Crystal record: BaSnWO6 (P312)

BaSnWO6 was derived from SrSnTeO6 (P312; itself a constructed crystal) by replacing Te by W, then replacing Sr by Ba.

Method
The geometry is from r2SCAN (our DFT code, 500 eV cutoff) under symmetry constraints. Values from the hybrid HSE06 (VASP) and PBEsol (our DFT code) follow a separate relaxation.

Computing times, on virtual CPUs of a shared AMD EPYC server
Method | k-points | One run
r2SCAN (our DFT code) | 5×5×5 | 45 s on 1 CPU
PBEsol (our DFT code) | 5×5×5 | 25 s on 1 CPU
r2SCAN+D3(BJ)-ATM (our DFT code) | 5×5×5 | 28 s on 1 CPU
MS-PBEl (VASP) | 5×5×5 | not given
DD-RSH-CAM (our DFT code) | 3×3×3 | 64 s on 1 CPU
HSE06 (VASP) | 3×3×3 | not given
One run is the wall time to compute the 9-atom cell from scratch, at fixed geometry with those k-points, plus any analysis of its bands, orbitals and charges, which differs between methods. One run of DD-RSH-CAM (our DFT code) leaves out the run for its permittivity. Semilocal runs correct the energies, forces and stresses of HSE06 (VASP) for a coarse k-mesh, and a single run's time leaves them out.

Spin-orbit coupling is left out of the properties listed below, though the crystal holds W. The HSE06 k-mesh is coarse, which can put its gap about 0.05 eV off.

Properties
Property | Method and value
Band gap (eV) | r2SCAN gives 2.89, HSE06 gives 3.92, PBEsol gives 2.39
Formation energy (eV/atom) | r2SCAN gives −2.429, HSE06 gives −2.279, PBEsol gives −2.292
Volume per atom (Å³) | r2SCAN gives 15.76, HSE06 gives 15.76, PBEsol gives 15.59
Mean static permittivity | r2SCAN gives 15.4, PBEsol gives 16.8
Bulk modulus (GPa) | PBEsol gives 87
Harmonic-mean electron mass (m_e) | r2SCAN gives 0.726, HSE06 gives 0.705, PBEsol gives 0.643

In r2SCAN the gap is indirect; the valence edge is mainly O p; the conduction edge is mainly W d and Sn s. The hybrid DD-RSH-CAM in our DFT code disagrees on the band gap, giving 5.45 eV.

Stability
At 0 K, r2SCAN finds no imaginary vibration at the zone centre.

Structure
The crystal is trigonal (P312). Its primitive cell in extended XYZ format, in Å:
9
Lattice="5.3821 0 0 -2.691 4.661 0 0 0 5.6527" pbc="T T T"
O 2.12 0.085 3.938
O 4.248 1.793 3.938
O 1.705 2.782 3.938
O 3.677 2.782 1.715
O 3.262 0.085 1.715
O 1.134 1.793 1.715
Ba 0 0 0
Sn 0 3.107 2.826
W 2.691 1.554 2.826

Ba has 6 O at 2.73 Å; Sn has 6 O at 2.06 Å; W has 6 O at 1.93 Å.